Relaxed structures from a DFT study of these cases:
- atomic F on the Ru(0001) surface; 1.7 F atoms/nm²
- subsurface interstitial F under the Ru(0001) surface; 1.7 F atoms/nm²
- inward diffusion of F at the Ru(0001) surface; 1.7 F atoms/nm²
- outward diffusion of F at the Ru(0001) surface; 1.7 F atoms/nm²
- the transition state for diffusion of F into the Ru(0001) surface; 1.7 F atoms/nm²

They can include metastable forms, forms that only their symmetry keeps from distorting, and reference structures, such as a clean host or a free molecule. Many lattices were held, and may come from another functional. Learned potentials proposed many of the starting structures, and made any amorphous part.

A slab (1 F and 54 Ru atoms), relaxed in rev-vdW-DF2 with the first 18 atoms held:
55
Lattice="8.127 0 0 -4.0635 7.0382 0 0 0 24.2" pbc="T T F"
Ru 0 1.564 5.5
Ru 2.709 1.564 5.5
Ru 5.418 1.564 5.5
Ru -1.355 3.91 5.5
Ru 1.354 3.91 5.5
Ru 4.064 3.91 5.5
Ru -2.709 6.256 5.5
Ru 0 6.256 5.5
Ru 2.709 6.256 5.5
Ru 1.355 0.782 7.637
Ru 4.064 0.782 7.637
Ru 6.772 0.782 7.637
Ru 0 3.128 7.637
Ru 2.709 3.128 7.637
Ru 5.418 3.128 7.637
Ru -1.355 5.474 7.637
Ru 1.355 5.474 7.637
Ru 4.064 5.474 7.637
Ru 0 1.564 9.752
Ru 2.711 1.565 9.754
Ru 5.416 1.565 9.754
Ru -1.355 3.91 9.757
Ru 1.354 3.91 9.757
Ru 4.063 3.908 9.754
Ru -2.71 6.257 9.753
Ru 0 6.256 9.757
Ru 2.709 6.256 9.753
Ru 1.354 0.783 11.921
Ru 4.063 0.78 11.926
Ru 6.771 0.783 11.921
Ru -0.001 3.128 11.919
Ru 2.706 3.129 11.926
Ru 5.419 3.13 11.926
Ru -1.356 5.474 11.918
Ru 1.354 5.474 11.919
Ru 4.063 5.473 11.921
Ru -0.001 1.567 14.058
Ru 2.704 1.563 14.051
Ru 5.419 1.563 14.051
Ru -1.351 3.913 14.076
Ru 1.348 3.913 14.075
Ru 4.061 3.914 14.052
Ru -2.709 6.255 14.058
Ru -0.001 6.251 14.076
Ru 2.705 6.255 14.057
Ru 1.332 0.769 16.109
Ru 4.061 0.783 16.116
Ru 6.79 0.77 16.109
Ru -0.001 3.122 16.117
Ru 2.709 3.127 16.118
Ru 5.415 3.128 16.116
Ru -1.361 5.477 16.117
Ru 1.358 5.476 16.116
Ru 4.062 5.499 16.109
F 4.051 2.352 17.773

A slab (1 F and 54 Ru atoms), relaxed in rev-vdW-DF2 with the first 18 atoms held:
55
Lattice="8.127 0 0 -4.0635 7.0382 0 0 0 24.2" pbc="T T F"
Ru 0 1.564 5.5
Ru 2.709 1.564 5.5
Ru 5.418 1.564 5.5
Ru -1.355 3.91 5.5
Ru 1.354 3.91 5.5
Ru 4.064 3.91 5.5
Ru -2.709 6.256 5.5
Ru 0 6.256 5.5
Ru 2.709 6.256 5.5
Ru 1.355 0.782 7.637
Ru 4.064 0.782 7.637
Ru 6.772 0.782 7.637
Ru 0 3.128 7.637
Ru 2.709 3.128 7.637
Ru 5.418 3.128 7.637
Ru -1.355 5.474 7.637
Ru 1.355 5.474 7.637
Ru 4.064 5.474 7.637
Ru 0 1.564 9.756
Ru 2.71 1.563 9.753
Ru 5.417 1.563 9.753
Ru -1.354 3.91 9.756
Ru 1.355 3.91 9.756
Ru 4.064 3.911 9.752
Ru -2.709 6.256 9.752
Ru 0 6.257 9.753
Ru 2.71 6.256 9.752
Ru 1.359 0.783 11.923
Ru 4.065 0.781 11.924
Ru 6.769 0.783 11.923
Ru 0.001 3.127 11.922
Ru 2.711 3.123 11.923
Ru 5.418 3.123 11.923
Ru -1.35 5.476 11.923
Ru 1.352 5.476 11.923
Ru 4.064 5.474 11.917
Ru 0.002 1.56 14.068
Ru 2.717 1.559 14.064
Ru 5.414 1.559 14.064
Ru -1.355 3.91 14.068
Ru 1.359 3.91 14.067
Ru 4.065 3.913 14.053
Ru -2.711 6.253 14.053
Ru 0.002 6.262 14.064
Ru 2.715 6.253 14.053
Ru 1.33 0.785 16.109
Ru 4.066 0.78 16.145
Ru 6.801 0.786 16.109
Ru 0.002 3.127 16.108
Ru 2.694 3.147 16.109
Ru 5.437 3.147 16.109
Ru -1.362 5.448 16.109
Ru 1.366 5.447 16.109
Ru 4.065 5.473 16.122
F 4.068 0.775 18.092

A slab (1 F and 54 Ru atoms), relaxed in rev-vdW-DF2 with the first 18 atoms held:
55
Lattice="8.127 0 0 -4.0635 7.0382 0 0 0 24.2" pbc="T T F"
Ru 0 1.564 5.5
Ru 2.709 1.564 5.5
Ru 5.418 1.564 5.5
Ru -1.355 3.91 5.5
Ru 1.354 3.91 5.5
Ru 4.064 3.91 5.5
Ru -2.709 6.256 5.5
Ru 0 6.256 5.5
Ru 2.709 6.256 5.5
Ru 1.355 0.782 7.637
Ru 4.064 0.782 7.637
Ru 6.772 0.782 7.637
Ru 0 3.128 7.637
Ru 2.709 3.128 7.637
Ru 5.418 3.128 7.637
Ru -1.355 5.474 7.637
Ru 1.355 5.474 7.637
Ru 4.064 5.474 7.637
Ru 5.418 1.564 9.747
Ru -0.001 1.562 9.756
Ru 2.709 1.562 9.756
Ru -1.357 3.911 9.756
Ru 1.355 3.91 9.752
Ru 4.065 3.911 9.756
Ru -2.709 6.256 9.755
Ru -0.002 6.257 9.756
Ru 2.71 6.257 9.756
Ru 1.354 0.784 11.924
Ru 4.064 0.782 11.923
Ru 6.771 0.782 11.923
Ru 0 3.128 11.914
Ru 2.709 3.128 11.914
Ru 5.417 3.127 11.923
Ru -1.353 5.473 11.924
Ru 1.354 5.474 11.914
Ru 4.061 5.473 11.924
Ru 5.417 1.564 14.035
Ru 0.001 1.557 14.064
Ru 2.707 1.557 14.064
Ru -1.36 3.914 14.064
Ru 1.354 3.909 14.061
Ru 4.068 3.914 14.064
Ru -2.709 6.256 14.054
Ru -0.007 6.258 14.064
Ru 2.715 6.257 14.064
Ru 1.354 0.775 16.113
Ru 4.056 0.778 16.124
Ru 6.78 0.777 16.124
Ru 0.024 3.142 16.102
Ru 2.683 3.142 16.102
Ru 5.418 3.136 16.124
Ru 1.354 5.445 16.102
Ru -1.361 5.477 16.113
Ru 4.068 5.477 16.112
F 5.418 1.564 17.755

A slab (1 F and 54 Ru atoms), relaxed in rev-vdW-DF2 with the first 18 atoms held:
55
Lattice="8.127 0 0 -4.0635 7.0382 0 0 0 24.2" pbc="T T F"
Ru 0 1.564 5.5
Ru 2.709 1.564 5.5
Ru 5.418 1.564 5.5
Ru -1.355 3.91 5.5
Ru 1.354 3.91 5.5
Ru 4.064 3.91 5.5
Ru -2.709 6.256 5.5
Ru 0 6.256 5.5
Ru 2.709 6.256 5.5
Ru 1.355 0.782 7.637
Ru 4.064 0.782 7.637
Ru 6.772 0.782 7.637
Ru 0 3.128 7.637
Ru 2.709 3.128 7.637
Ru 5.418 3.128 7.637
Ru -1.355 5.474 7.637
Ru 1.355 5.474 7.637
Ru 4.064 5.474 7.637
Ru 2.692 1.58 9.742
Ru 5.435 1.58 9.742
Ru -1.36 3.887 9.743
Ru 1.36 3.887 9.743
Ru 4.064 3.91 9.75
Ru -2.732 6.263 9.742
Ru 2.732 6.263 9.742
Ru 0 1.564 9.767
Ru 0 6.256 9.773
Ru 4.064 1.014 11.823
Ru -1.555 5.358 11.823
Ru 1.556 5.358 11.823
Ru 1.369 0.774 11.982
Ru 6.759 0.774 11.982
Ru 0 3.144 11.982
Ru 2.673 3.107 11.988
Ru 5.455 3.107 11.988
Ru 4.064 5.516 11.988
F 0 6.256 12.691
Ru 0.001 1.564 14.128
Ru 4.064 3.91 14.13
Ru 2.731 1.549 14.168
Ru 5.397 1.549 14.168
Ru -1.351 3.937 14.169
Ru 1.352 3.936 14.168
Ru -2.684 6.245 14.169
Ru 2.686 6.245 14.169
Ru 0.001 6.256 14.665
Ru 1.334 0.794 16.217
Ru 6.794 0.794 16.217
Ru 0.001 3.103 16.217
Ru 2.726 3.138 16.212
Ru 5.402 3.137 16.212
Ru 4.064 5.455 16.212
Ru 4.065 0.905 16.394
Ru -1.46 5.412 16.394
Ru 1.462 5.413 16.394

A slab (1 F and 54 Ru atoms), relaxed in rev-vdW-DF2 with the first 18 atoms held:
55
Lattice="8.127 0 0 -4.0635 7.0382 0 0 0 24.2" pbc="T T F"
Ru 0 1.564 5.5
Ru 2.709 1.564 5.5
Ru 5.418 1.564 5.5
Ru -1.355 3.91 5.5
Ru 1.354 3.91 5.5
Ru 4.064 3.91 5.5
Ru -2.709 6.256 5.5
Ru 0 6.256 5.5
Ru 2.709 6.256 5.5
Ru 1.355 0.782 7.637
Ru 4.064 0.782 7.637
Ru 6.772 0.782 7.637
Ru 0 3.128 7.637
Ru 2.709 3.128 7.637
Ru 5.418 3.128 7.637
Ru -1.355 5.474 7.637
Ru 1.355 5.474 7.637
Ru 4.064 5.474 7.637
Ru -0.064 1.601 9.7
Ru 2.773 1.601 9.701
Ru -2.709 6.182 9.701
Ru 5.418 1.563 9.779
Ru -1.353 3.911 9.779
Ru 1.355 3.92 9.79
Ru 4.062 3.911 9.779
Ru 0.009 6.251 9.79
Ru 2.701 6.251 9.79
Ru 1.355 0.782 11.505
Ru 4.065 0.791 11.974
Ru 6.772 0.791 11.974
Ru -0.007 3.124 11.974
Ru 2.719 3.124 11.974
Ru 5.419 3.128 12.001
Ru -1.361 5.469 11.974
Ru 1.356 5.473 12.003
Ru 4.072 5.469 11.974
F 1.356 0.782 13.429
Ru 5.42 1.532 14.152
Ru -1.326 3.926 14.153
Ru 1.356 3.874 14.162
Ru 4.038 3.926 14.153
Ru -0.028 6.273 14.162
Ru 2.741 6.273 14.162
Ru -0.18 1.668 14.335
Ru 2.893 1.669 14.335
Ru -2.707 6.047 14.335
Ru 1.357 5.473 16.219
Ru 1.357 0.782 16.307
Ru 4.083 0.757 16.307
Ru 6.757 0.757 16.307
Ru 5.42 3.128 16.257
Ru 0.014 3.155 16.307
Ru 2.699 3.154 16.307
Ru -1.322 5.471 16.307
Ru 4.036 5.471 16.307

A slab (1 F and 54 Ru atoms), relaxed in rev-vdW-DF2 with the first 18 atoms held:
55
Lattice="8.127 0 0 -4.0635 7.0382 0 0 0 24.2" pbc="T T F"
Ru 0 1.564 5.5
Ru 2.709 1.564 5.5
Ru 5.418 1.564 5.5
Ru -1.355 3.91 5.5
Ru 1.354 3.91 5.5
Ru 4.064 3.91 5.5
Ru -2.709 6.256 5.5
Ru 0 6.256 5.5
Ru 2.709 6.256 5.5
Ru 1.355 0.782 7.637
Ru 4.064 0.782 7.637
Ru 6.772 0.782 7.637
Ru 0 3.128 7.637
Ru 2.709 3.128 7.637
Ru 5.418 3.128 7.637
Ru -1.355 5.474 7.637
Ru 1.355 5.474 7.637
Ru 4.064 5.474 7.637
Ru 5.418 1.541 9.718
Ru 0.021 6.268 9.718
Ru 2.689 6.268 9.718
Ru 0.014 1.572 9.771
Ru 2.695 1.572 9.771
Ru -1.342 3.903 9.759
Ru 1.355 3.894 9.771
Ru 4.051 3.903 9.76
Ru -2.709 6.27 9.759
Ru 5.418 2.908 11.801
Ru -1.164 5.585 11.799
Ru 3.872 5.585 11.801
Ru 1.355 0.772 11.984
Ru 4.066 0.781 11.99
Ru 6.77 0.781 11.991
Ru -0.009 3.133 11.983
Ru 2.717 3.133 11.984
Ru 1.354 5.477 11.99
F -2.709 4.693 12.838
Ru 0.011 1.571 14.135
Ru 2.698 1.571 14.136
Ru 5.418 1.595 14.143
Ru 1.354 3.898 14.135
Ru -0.027 6.241 14.143
Ru 2.735 6.242 14.143
Ru -1.265 3.858 14.307
Ru 3.972 3.858 14.307
Ru -2.71 6.361 14.308
Ru 4.07 0.779 16.203
Ru 6.766 0.779 16.204
Ru 1.355 5.482 16.203
Ru 1.354 0.792 16.263
Ru 0.007 3.124 16.262
Ru 2.7 3.124 16.263
Ru 5.417 3.104 16.278
Ru -1.333 5.487 16.278
Ru 4.042 5.487 16.278
